Relaxed structures from a DFT study of Cl substituting for Al at the coincidence interface of Al3Sc(111) with N-terminated TiN(111)

They can include metastable forms and reference structures, such as a clean host or a free molecule. Learned potentials proposed many of the starting structures, and made any amorphous part.

A slab (Al54N48Sc18Ti36), relaxed in r2SCAN with the first 36 atoms held:
156
Lattice="8.6688 5.0049 0 -8.6688 5.0049 0 0 0 33.49" pbc="T T F"
Ti -2.889 1.67 12.505
Ti -0.014 1.67 12.505
Ti 2.89 1.67 12.505
Ti -7.231 4.176 12.472
Ti -4.341 4.185 12.505
Ti -1.452 4.176 12.472
Ti 1.438 4.185 12.505
Ti 4.328 4.176 12.472
Ti 7.217 4.185 12.505
Ti -2.904 6.675 12.505
Ti 0.001 6.675 12.505
Ti 2.876 6.675 12.505
N -1.452 2.543 13.804
N 4.328 2.543 13.804
N -8.645 4.993 13.804
N -5.816 4.993 13.804
N -2.866 4.993 13.804
N -0.037 4.993 13.804
N 2.913 4.993 13.804
N 5.742 4.993 13.804
N 1.438 7.548 13.804
N -4.341 2.508 13.945
N 1.438 2.508 13.945
N -1.451 7.513 13.945
Al -5.83 3.368 14.939
Al -2.852 3.368 14.939
Al -0.051 3.368 14.939
Al 2.928 3.368 14.939
Al 5.728 3.368 14.939
Al -7.231 5.793 14.939
Al -1.451 5.793 14.939
Al 4.328 5.793 14.939
Al 0.038 8.373 14.939
Sc -1.452 0.84 15.127
Sc -4.341 5.845 15.127
Sc 1.438 5.845 15.127
Ti -4.34 5.843 5.647
N 4.328 2.509 6.353
N -5.788 5.008 6.353
N -2.893 5.008 6.352
N 0.02 0.023 6.534
N -1.48 2.52 6.533
N 1.425 2.515 6.512
N -0.032 5.028 6.534
N 2.88 4.977 6.534
N 5.777 4.976 6.533
N -1.437 7.52 6.511
N 1.469 7.525 6.533
N 4.329 7.496 6.511
Ti 2.899 3.289 7.334
Ti -5.748 3.38 7.333
Ti -2.932 3.38 7.333
Ti -7.178 5.856 7.334
Ti -1.503 5.856 7.334
Ti -2.911 8.294 7.333
Ti -1.451 0.838 7.367
Ti -0.027 3.353 7.37
Ti 1.439 5.843 7.368
Ti 4.329 5.82 7.369
Ti 0.015 8.358 7.369
N -7.208 4.188 8.838
N -1.473 4.188 8.838
N 4.328 4.151 8.838
N -0.013 1.68 8.865
N 2.841 1.698 8.905
N -4.341 4.127 8.905
N 1.429 4.178 8.866
N 7.228 4.178 8.866
N -2.853 6.703 8.905
N 0 6.685 8.865
N 2.886 6.668 8.865
N 5.77 6.668 8.865
Ti -0.003 0.016 10.039
Ti -1.461 2.505 10.04
Ti 1.425 2.516 10.049
Ti -5.761 5.024 9.971
Ti -2.92 5.025 9.97
Ti -0.009 5.02 10.04
Ti 2.876 5.003 10.039
Ti 5.781 5.003 10.039
Ti -4.341 7.486 9.972
Ti -1.437 7.521 10.049
Ti 1.449 7.51 10.039
Ti 4.328 7.497 10.049
N -1.451 0.84 11.291
N 1.446 0.842 11.277
N -5.78 3.348 11.277
N -2.902 3.347 11.277
N -0.011 3.344 11.282
N 2.885 3.334 11.277
N 5.771 3.334 11.276
N -4.341 5.845 11.278
N -1.459 5.847 11.277
N 1.439 5.845 11.291
N 4.328 5.84 11.282
N -0.002 8.349 11.282
Al -2.905 1.682 17.404
Al 0.003 1.681 17.401
Al 2.873 1.682 17.403
Sc -7.231 4.177 17.385
Al -4.341 4.164 17.399
Sc -1.451 4.177 17.385
Al 1.438 4.165 17.4
Sc 4.328 4.178 17.384
Al -2.886 6.687 17.401
Al -0.016 6.686 17.404
Al 2.893 6.687 17.401
Al -1.452 9.17 17.4
Al -0.006 0.007 19.774
Sc -4.342 2.511 19.75
Al -1.452 2.514 19.775
Sc 1.437 2.511 19.75
Al 4.327 2.514 19.774
Al -5.789 5.011 19.774
Al -2.896 5.012 19.773
Al -0.01 5.011 19.775
Al 2.884 5.012 19.774
Al 5.769 5.011 19.775
Sc -1.452 7.516 19.75
Al 1.437 7.519 19.775
Sc -1.454 0.845 22.137
Al 1.436 0.842 22.136
Al -5.79 3.348 22.133
Al -2.896 3.348 22.133
Al -0.011 3.348 22.133
Al 2.883 3.348 22.133
Al 5.768 3.348 22.133
Al -1.454 5.847 22.136
Al 4.325 5.848 22.136
Sc -4.344 5.85 22.136
Sc 1.436 5.85 22.137
Al -0.007 8.353 22.133
Al -2.877 1.668 24.538
Al -0.037 1.667 24.537
Sc -7.236 4.184 24.476
Al -4.346 4.214 24.532
Sc -1.457 4.184 24.476
Al 1.433 4.214 24.532
Sc 4.322 4.184 24.476
Al 7.212 4.214 24.532
Al -5.766 6.673 24.538
Al -2.927 6.672 24.537
Al 0.013 6.673 24.538
Al 2.853 6.672 24.537
Sc -4.349 2.524 26.819
Sc 1.43 2.524 26.819
Sc -1.459 7.529 26.819
Al -0.04 0.036 26.984
Al -1.459 2.494 26.992
Al 4.32 2.494 26.992
Al -5.769 5.041 26.991
Al -2.93 5.041 26.984
Al 0.011 5.041 26.991
Al 2.849 5.041 26.984
Al 5.79 5.041 26.991
Al 1.431 7.499 26.992
